Relaxed structures from a DFT study of Sb on Te's site at the perfect screw dislocation in CdTe (F-43m)

They can include metastable forms and reference structures, such as a clean host or a free molecule. Learned potentials proposed many of the starting structures, and made any amorphous part.

The defect in the dipole's cell (Cd288SbTe287, charge -1), relaxed in r2SCAN:
576
Lattice="24.4714 -22.6404 2.3182 23.7863 22.6404 -2.3204 0 0 18.5481" pbc="T T T"
Cd 33.032 11.838 -0.907
Cd 30.347 8.055 -0.799
Cd 16.947 11.731 -0.836
Te 16.932 14.572 -0.782
Te 22.29 10.814 -0.681
Te 30.36 10.899 -0.725
Te 27.694 7.116 -0.649
Cd 22.342 7.937 -0.559
Cd 24.958 11.763 -0.603
Te 24.962 14.614 -0.478
Cd 19.601 15.516 -0.535
Cd 27.626 15.58 -0.522
Te 19.537 18.346 -0.226
Te 27.574 18.416 -0.24
Cd 22.198 19.316 -0.162
Te 2.275 -0.475 0.228
Cd 30.577 -3.233 0.34
Cd 45.143 0.42 0.328
Cd 4.932 0.504 0.281
Cd 14.462 -3.304 0.485
Te 42.48 -0.558 0.457
Te 10.299 -0.443 0.507
Te 4.896 3.332 0.548
Te 36.062 -4.132 0.593
Cd 7.562 4.287 0.748
Cd 39.75 4.189 0.786
Te 7.564 7.122 0.802
Cd 36.048 -6.968 0.915
Cd 37.044 0.414 0.918
Te 37.07 3.251 1.029
Te 39.735 7.03 0.977
Cd 10.25 8.027 1.077
Cd 12.92 11.82 1.133
Cd 34.377 8.029 1.241
Te 12.944 3.249 1.289
Te 15.606 7.03 1.341
Cd 11.919 -6.966 1.407
Cd 12.923 0.414 1.398
Te 34.374 10.873 1.389
Cd 15.633 4.189 1.53
Te 31.7 7.129 1.515
Cd 18.306 7.942 1.548
Te 18.292 10.792 1.487
Te 9.252 -7.957 1.607
Cd 31.672 4.296 1.569
Cd 28.995 11.831 1.607
Te 11.937 -4.129 1.725
Te 20.995 3.232 1.73
Sb 23.65 7.058 1.675
Cd 26.218 7.987 1.664
Te 26.349 10.861 1.687
Cd 20.98 11.733 1.65
Cd 38.587 -3.308 1.831
Te 34.424 -0.44 1.808
Te 29.013 3.344 1.767
Cd 23.655 4.33 1.792
Te 20.944 14.581 1.776
Te 29.001 14.673 1.776
Te 18.345 -0.575 1.854
Cd 23.611 15.542 1.851
Cd 6.45 -3.244 1.977
Cd 21.007 0.421 1.983
Cd 29.05 0.523 2.033
Te 26.403 -0.481 2.087
Te 23.55 18.376 2.138
Cd 26.212 19.35 2.104
Te 23.894 -4.266 2.495
Cd 18.529 -3.351 2.523
Cd 26.556 -3.283 2.528
Te 6.281 -0.45 2.582
Te 46.514 -0.512 2.617
Cd 0.918 0.463 2.568
Te 31.945 -4.191 2.697
Cd 23.998 -18.42 2.834
Cd 23.956 -7.089 2.781
Te 15.873 -4.303 2.811
Cd 34.589 -3.179 2.779
Cd 41.08 0.364 2.823
Cd 8.927 0.531 2.83
Te 21.33 -19.386 2.902
Te 26.669 -11.781 2.947
Te 21.29 -8.06 2.856
Te 29.336 -7.982 2.859
Te 23.994 -15.583 2.964
Cd 26.664 -14.618 2.972
Cd 21.299 -10.893 2.981
Cd 29.342 -10.818 3.028
Cd 32.012 -7.029 3.003
Cd 18.625 -14.678 3.091
Te 18.626 -11.841 3.15
Cd 15.923 -7.121 3.109
Te 38.436 -0.656 3.107
Te 41.085 3.213 3.076
Te 8.918 3.355 3.077
Te 34.714 -11.77 3.247
Te 37.384 -7.977 3.275
Cd 38.396 8.004 3.32
Cd 35.714 4.22 3.382
Te 11.587 7.061 3.421
Cd 13.256 -10.817 3.507
Te 35.724 7.062 3.535
Te 14.256 10.843 3.479
Cd 11.596 4.218 3.573
Cd 14.27 7.999 3.632
Te 13.255 -7.975 3.683
Cd 33.032 11.84 3.732
Cd 40.056 -7.123 3.846
Te 14.311 -0.657 3.846
Cd 16.948 11.732 3.789
Te 16.962 3.213 3.876
Te 33.042 3.359 3.874
Te 19.623 7.032 3.896
Cd 22.354 7.959 3.899
Cd 30.347 8.058 3.853
Te 30.36 10.902 3.911
Te 16.932 14.573 3.853
Cd 7.888 -7.027 3.953
Cd 19.642 4.2 4.007
Te 27.693 7.114 3.972
Te 22.289 10.83 3.994
Cd 24.961 11.769 3.987
Te 40.002 -4.299 4.142
Cd 16.96 0.37 4.125
Cd 33.048 0.537 4.121
Te 25.007 3.276 4.119
Cd 27.65 4.287 4.085
Cd 19.602 15.517 4.095
Cd 27.628 15.584 4.111
Cd 10.468 -3.179 4.175
Te 24.964 14.617 4.159
Te 7.823 -4.186 4.257
Te 22.389 -0.516 4.331
Cd 42.658 -3.346 4.425
Te 30.405 -0.447 4.368
Cd 25.055 0.471 4.392
Te 19.537 18.346 4.41
Te 27.576 18.419 4.398
Cd 22.198 19.317 4.474
Cd 22.542 -3.315 4.794
Te 19.883 -4.3 4.857
Te 27.917 -4.226 4.873
Te 2.275 -0.475 4.865
Cd 4.933 0.503 4.919
Cd 30.577 -3.234 4.976
Cd 45.143 0.419 4.965
Te 25.353 -19.346 5.142
Te 25.307 -8.023 5.111
Cd 14.463 -3.304 5.122
Te 42.48 -0.559 5.093
Te 10.301 -0.439 5.144
Cd 19.969 -18.463 5.24
Cd 28.019 -18.377 5.189
Cd 19.942 -7.12 5.171
Cd 27.976 -7.053 5.158
Te 36.063 -4.132 5.228
Te 4.896 3.331 5.185
Te 28.016 -15.541 5.293
Cd 22.641 -14.661 5.288
Te 22.647 -11.823 5.298
Cd 25.317 -10.856 5.26
Te 33.376 -7.959 5.347
Te 19.97 -15.623 5.395
Cd 30.688 -14.582 5.426
Te 30.696 -11.744 5.36
Te 17.275 -8.066 5.42
Cd 39.751 4.188 5.422
Cd 7.562 4.287 5.385
Te 7.562 7.122 5.439
Cd 17.278 -10.899 5.48
Cd 33.378 -10.801 5.541
Cd 36.049 -6.969 5.55
Cd 37.045 0.413 5.554
Te 39.736 7.03 5.614
Te 37.071 3.25 5.664
Cd 10.248 8.028 5.713
Te 14.598 -11.796 5.798
Cd 12.917 11.821 5.767
Te 12.944 3.25 5.927
Cd 34.383 8.031 5.881
Cd 11.92 -6.965 6.046
Cd 12.925 0.415 6.035
Te 15.588 7.03 5.984
Te 34.375 10.874 6.028
Te 18.276 10.803 6.13
Te 9.252 -7.956 6.245
Cd 15.632 4.19 6.163
Cd 31.683 4.292 6.206
Te 31.708 7.126 6.159
Cd 18.275 7.959 6.18
Cd 28.985 11.814 6.238
Te 23.638 7.072 6.318
Cd 26.311 8.005 6.281
Te 26.319 10.855 6.313
Cd 20.952 11.761 6.289
Te 11.939 -4.128 6.364
Te 34.425 -0.441 6.443
Te 20.996 3.267 6.36
Te 29.024 3.336 6.401
Cd 23.674 4.244 6.413
Te 20.938 14.6 6.421
Te 28.99 14.657 6.411
Cd 38.588 -3.307 6.467
Te 18.361 -0.556 6.492
Cd 23.612 15.545 6.483
Cd 6.452 -3.243 6.614
Cd 21.025 0.441 6.614
Te 26.41 -0.483 6.731
Cd 29.06 0.515 6.672
Cd 26.212 19.351 6.741
Te 23.55 18.378 6.775
Te 23.894 -4.264 7.132
Cd 18.535 -3.337 7.159
Cd 26.559 -3.287 7.17
Te 6.282 -0.45 7.22
Cd 0.918 0.463 7.204
Te 31.945 -4.191 7.332
Te 46.514 -0.511 7.254
Cd 23.956 -7.088 7.419
Te 15.88 -4.294 7.448
Cd 34.59 -3.18 7.414
Te 21.33 -19.387 7.539
Cd 23.998 -18.42 7.471
Te 21.29 -8.058 7.493
Te 29.335 -7.982 7.495
Cd 41.081 0.364 7.459
Cd 8.929 0.532 7.468
Te 23.994 -15.583 7.601
Cd 26.664 -14.617 7.609
Te 26.669 -11.78 7.584
Cd 21.299 -10.891 7.618
Cd 32.012 -7.03 7.638
Cd 18.626 -14.678 7.728
Cd 29.342 -10.817 7.664
Cd 15.926 -7.114 7.746
Te 38.437 -0.655 7.743
Te 41.086 3.213 7.713
Te 8.917 3.356 7.715
Te 18.627 -11.84 7.787
Te 34.711 -11.77 7.883
Te 37.383 -7.976 7.912
Cd 35.719 4.219 8.018
Cd 38.398 8.005 7.957
Cd 13.257 -10.814 8.145
Te 11.579 7.061 8.06
Te 14.246 10.845 8.118
Cd 11.595 4.218 8.21
Te 35.727 7.062 8.174
Te 13.259 -7.973 8.321
Cd 14.258 8.003 8.276
Cd 16.932 11.742 8.431
Cd 33.027 11.836 8.368
Cd 40.054 -7.121 8.479
Te 14.315 -0.653 8.484
Te 16.963 3.217 8.512
Te 33.048 3.356 8.512
Te 19.621 7.026 8.518
Cd 30.34 8.057 8.481
Te 30.349 10.898 8.546
Te 16.926 14.58 8.493
Cd 7.878 -7.036 8.589
Te 27.673 7.105 8.613
Cd 22.303 7.979 8.622
Te 22.294 10.824 8.613
Cd 24.97 11.772 8.638
Cd 19.641 4.187 8.66
Cd 27.674 4.271 8.717
Cd 19.594 15.527 8.74
Cd 27.628 15.579 8.747
Te 40.003 -4.297 8.778
Cd 10.463 -3.183 8.813
Cd 16.963 0.371 8.763
Cd 33.054 0.534 8.76
Te 25.01 3.3 8.762
Te 24.96 14.615 8.794
Te 7.819 -4.193 8.895
Te 22.389 -0.505 8.968
Te 30.411 -0.449 9.008
Cd 25.052 0.477 9.02
Te 27.573 18.414 9.034
Cd 42.658 -3.345 9.06
Te 19.535 18.353 9.05
Cd 22.198 19.318 9.111
Cd 22.544 -3.31 9.43
Te 19.886 -4.293 9.494
Te 27.921 -4.227 9.513
Te 2.275 -0.475 9.503
Cd 30.582 -3.237 9.615
Cd 45.143 0.42 9.602
Cd 4.933 0.502 9.556
Te 25.308 -8.021 9.749
Te 42.481 -0.558 9.73
Te 25.352 -19.346 9.779
Cd 28.019 -18.378 9.825
Cd 19.944 -7.116 9.808
Cd 27.978 -7.054 9.796
Cd 14.462 -3.303 9.759
Te 10.302 -0.441 9.781
Te 4.895 3.33 9.823
Cd 19.969 -18.463 9.877
Te 28.014 -15.542 9.93
Cd 22.642 -14.66 9.925
Te 22.648 -11.822 9.934
Cd 25.318 -10.855 9.897
Te 36.063 -4.131 9.864
Te 19.971 -15.622 10.032
Te 30.695 -11.746 9.997
Te 33.376 -7.959 9.983
Cd 7.561 4.286 10.023
Cd 30.687 -14.583 10.063
Cd 17.279 -10.897 10.116
Te 17.278 -8.063 10.056
Cd 39.754 4.189 10.059
Te 7.557 7.121 10.077
Cd 33.376 -10.802 10.178
Cd 36.048 -6.967 10.186
Cd 37.048 0.413 10.191
Te 37.074 3.25 10.301
Te 39.739 7.031 10.25
Te 14.599 -11.795 10.435
Cd 10.241 8.028 10.352
Cd 12.91 11.824 10.408
Cd 34.375 8.028 10.514
Te 12.946 3.251 10.563
Te 15.597 7.032 10.615
Cd 11.916 -6.967 10.682
Cd 12.926 0.415 10.672
Te 34.369 10.871 10.663
Cd 15.633 4.19 10.805
Cd 31.687 4.291 10.842
Te 31.695 7.125 10.789
Cd 18.282 7.962 10.821
Te 18.275 10.803 10.761
Te 9.247 -7.96 10.882
Te 23.651 7.061 10.948
Cd 26.322 8.018 10.938
Cd 20.953 11.748 10.928
Cd 28.99 11.815 10.882
Te 11.938 -4.13 11.001
Te 20.989 3.262 11.007
Te 29.026 3.336 11.042
Te 26.319 10.86 10.96
Te 28.988 14.656 11.049
Cd 38.587 -3.306 11.103
Te 18.359 -0.557 11.131
Te 34.428 -0.442 11.082
Cd 23.664 4.227 11.074
Te 20.939 14.588 11.052
Cd 23.61 15.542 11.125
Cd 6.449 -3.246 11.251
Cd 21.023 0.433 11.259
Cd 29.061 0.512 11.309
Te 26.406 -0.474 11.361
Te 23.548 18.375 11.411
Cd 26.211 19.348 11.378
Te 23.895 -4.26 11.768
Cd 18.534 -3.339 11.797
Cd 26.558 -3.281 11.803
Cd 0.919 0.462 11.843
Te 6.281 -0.453 11.857
Te 46.514 -0.511 11.892
Te 31.948 -4.193 11.971
Cd 23.999 -18.42 12.109
Te 21.291 -8.056 12.129
Te 29.338 -7.985 12.132
Cd 23.957 -7.085 12.056
Te 15.878 -4.295 12.084
Cd 34.592 -3.181 12.053
Cd 41.08 0.366 12.095
Cd 8.928 0.529 12.104
Te 21.33 -19.386 12.177
Te 23.994 -15.584 12.238
Cd 26.664 -14.618 12.246
Te 26.67 -11.781 12.221
Cd 21.3 -10.889 12.254
Cd 29.342 -10.82 12.302
Cd 32.014 -7.032 12.277
Cd 18.628 -14.676 12.364
Te 18.628 -11.839 12.423
Cd 15.924 -7.115 12.382
Te 38.437 -0.655 12.381
Te 41.086 3.214 12.35
Te 8.917 3.353 12.351
Te 34.707 -11.77 12.521
Te 37.378 -7.974 12.55
Cd 38.398 8.004 12.592
Cd 35.719 4.218 12.654
Te 11.58 7.059 12.693
Cd 13.254 -10.816 12.781
Cd 11.594 4.217 12.847
Te 35.726 7.061 12.804
Te 14.247 10.845 12.753
Cd 14.259 8.003 12.908
Te 13.256 -7.975 12.956
Cd 33.026 11.834 13.007
Cd 40.048 -7.118 13.12
Te 14.313 -0.655 13.12
Te 33.048 3.356 13.149
Cd 30.339 8.055 13.121
Cd 16.934 11.74 13.071
Te 16.926 14.578 13.127
Cd 7.878 -7.038 13.227
Te 16.962 3.216 13.152
Te 19.62 7.025 13.152
Te 22.294 10.822 13.247
Te 30.349 10.896 13.188
Cd 19.639 4.186 13.316
Te 27.672 7.104 13.259
Cd 22.302 7.977 13.262
Cd 24.97 11.77 13.295
Te 40 -4.294 13.416
Cd 10.462 -3.185 13.449
Cd 16.961 0.37 13.404
Cd 33.053 0.534 13.396
Te 25.01 3.299 13.407
Cd 27.674 4.27 13.36
Te 24.96 14.614 13.433
Cd 19.594 15.524 13.371
Cd 27.627 15.578 13.389
Te 7.817 -4.195 13.532
Te 22.388 -0.506 13.609
Te 30.41 -0.45 13.645
Cd 42.654 -3.34 13.7
Cd 25.052 0.475 13.66
Te 19.535 18.352 13.684
Te 27.572 18.413 13.672
Cd 22.197 19.317 13.749
Te 19.885 -4.295 14.131
Te 27.921 -4.23 14.143
Cd 22.544 -3.312 14.068
Te 2.275 -0.477 14.14
Cd 45.143 0.421 14.24
Cd 4.933 0.501 14.193
Cd 30.581 -3.238 14.251
Te 25.352 -19.347 14.416
Te 25.308 -8.023 14.384
Cd 19.943 -7.117 14.444
Cd 27.978 -7.057 14.431
Cd 14.462 -3.304 14.397
Te 42.48 -0.554 14.368
Te 10.298 -0.444 14.418
Cd 19.969 -18.462 14.514
Cd 28.018 -18.378 14.463
Cd 25.317 -10.857 14.533
Te 36.062 -4.131 14.505
Te 4.896 3.33 14.46
Te 28.014 -15.542 14.568
Cd 22.641 -14.661 14.562
Te 22.647 -11.823 14.57
Te 30.695 -11.746 14.636
Te 33.375 -7.959 14.623
Te 19.97 -15.622 14.669
Cd 30.686 -14.583 14.703
Te 17.276 -8.063 14.692
Cd 39.751 4.189 14.697
Cd 7.562 4.286 14.66
Te 7.562 7.121 14.714
Cd 17.279 -10.897 14.752
Cd 33.376 -10.802 14.818
Cd 36.047 -6.967 14.828
Cd 37.046 0.414 14.83
Te 37.071 3.251 14.94
Te 39.735 7.03 14.888
Cd 10.248 8.027 14.991
Cd 12.917 11.821 15.048
Te 14.599 -11.795 15.07
Cd 34.383 8.028 15.147
Te 12.942 3.248 15.199
Te 15.589 7.028 15.245
Cd 11.916 -6.969 15.318
Cd 12.922 0.412 15.31
Te 34.375 10.871 15.298
Cd 15.63 4.188 15.445
Te 31.707 7.124 15.419
Te 18.277 10.8 15.394
Te 9.246 -7.961 15.519
Cd 31.683 4.29 15.478
Cd 18.274 7.956 15.463
Cd 28.984 11.811 15.526
Te 11.937 -4.132 15.637
Te 23.634 7.07 15.579
Cd 26.308 8.002 15.597
Te 26.318 10.853 15.607
Cd 20.954 11.754 15.569
Cd 38.587 -3.307 15.744
Te 34.425 -0.439 15.721
Te 20.994 3.264 15.652
Te 29.024 3.336 15.682
Cd 23.671 4.243 15.729
Te 20.938 14.595 15.683
Te 28.989 14.655 15.688
Te 18.359 -0.558 15.769
Cd 23.611 15.542 15.766
Cd 6.449 -3.247 15.889
Cd 21.022 0.437 15.901
Cd 29.057 0.514 15.944
Te 26.41 -0.489 15.99
Te 23.549 18.376 16.048
Cd 26.211 19.35 16.016
Te 23.894 -4.268 16.403
Cd 18.534 -3.339 16.435
Cd 26.559 -3.292 16.436
Te 6.28 -0.453 16.494
Te 46.514 -0.511 16.529
Cd 0.919 0.463 16.479
Te 31.945 -4.191 16.61
Cd 23.998 -18.419 16.745
Cd 23.956 -7.091 16.691
Te 15.879 -4.296 16.721
Cd 34.589 -3.179 16.691
Cd 41.08 0.365 16.735
Cd 8.927 0.529 16.742
Te 21.33 -19.385 16.814
Te 21.289 -8.06 16.765
Te 29.336 -7.983 16.769
Te 23.993 -15.583 16.875
Cd 26.664 -14.618 16.884
Te 26.669 -11.781 16.858
Cd 21.299 -10.893 16.891
Cd 29.341 -10.818 16.94
Cd 32.012 -7.03 16.915
Cd 18.626 -14.678 17.002
Cd 15.925 -7.116 17.019
Te 38.436 -0.655 17.019
Te 41.084 3.214 16.988
Te 8.918 3.354 16.989
Te 18.626 -11.841 17.06
Te 34.712 -11.771 17.159
Te 37.382 -7.977 17.188
Cd 38.395 8.003 17.231
Cd 35.714 4.22 17.293
Te 11.588 7.06 17.332
Cd 13.257 -10.815 17.417
Te 35.723 7.062 17.445
Te 14.256 10.842 17.391
Cd 11.595 4.217 17.485
Te 13.257 -7.974 17.592
Cd 14.27 7.998 17.55
Cd 40.054 -7.122 17.76
Te 14.309 -0.657 17.755
Te 16.959 3.212 17.787
Te 33.043 3.36 17.789
Te 19.62 7.026 17.772
Cd 7.877 -7.038 17.865
Cd 16.956 0.369 18.039
Cd 33.048 0.538 18.034
Te 25.009 3.273 18.043
Cd 19.638 4.194 17.963
Cd 27.649 4.287 17.991
Te 40.002 -4.298 18.054
Cd 10.462 -3.184 18.085
Te 7.818 -4.195 18.169
Te 22.387 -0.52 18.244
Cd 42.657 -3.345 18.339
Te 30.405 -0.446 18.283
Cd 25.052 0.464 18.287
Cd 22.543 -3.32 18.704
Te 19.883 -4.302 18.767
Te 27.918 -4.228 18.783
Te 25.307 -8.023 19.022
Te 25.353 -19.346 19.052
Cd 28.019 -18.377 19.099
Cd 19.943 -7.123 19.081
Cd 27.977 -7.054 19.069
Cd 19.968 -18.463 19.151
Te 28.016 -15.541 19.204
Cd 22.64 -14.661 19.199
Te 22.646 -11.823 19.208
Cd 25.317 -10.856 19.171
Te 19.97 -15.622 19.307
Cd 30.688 -14.582 19.339
Te 30.696 -11.745 19.272
Te 17.275 -8.067 19.329
Te 33.376 -7.96 19.26
Cd 17.278 -10.9 19.389
Cd 33.378 -10.802 19.454
Te 14.598 -11.796 19.708
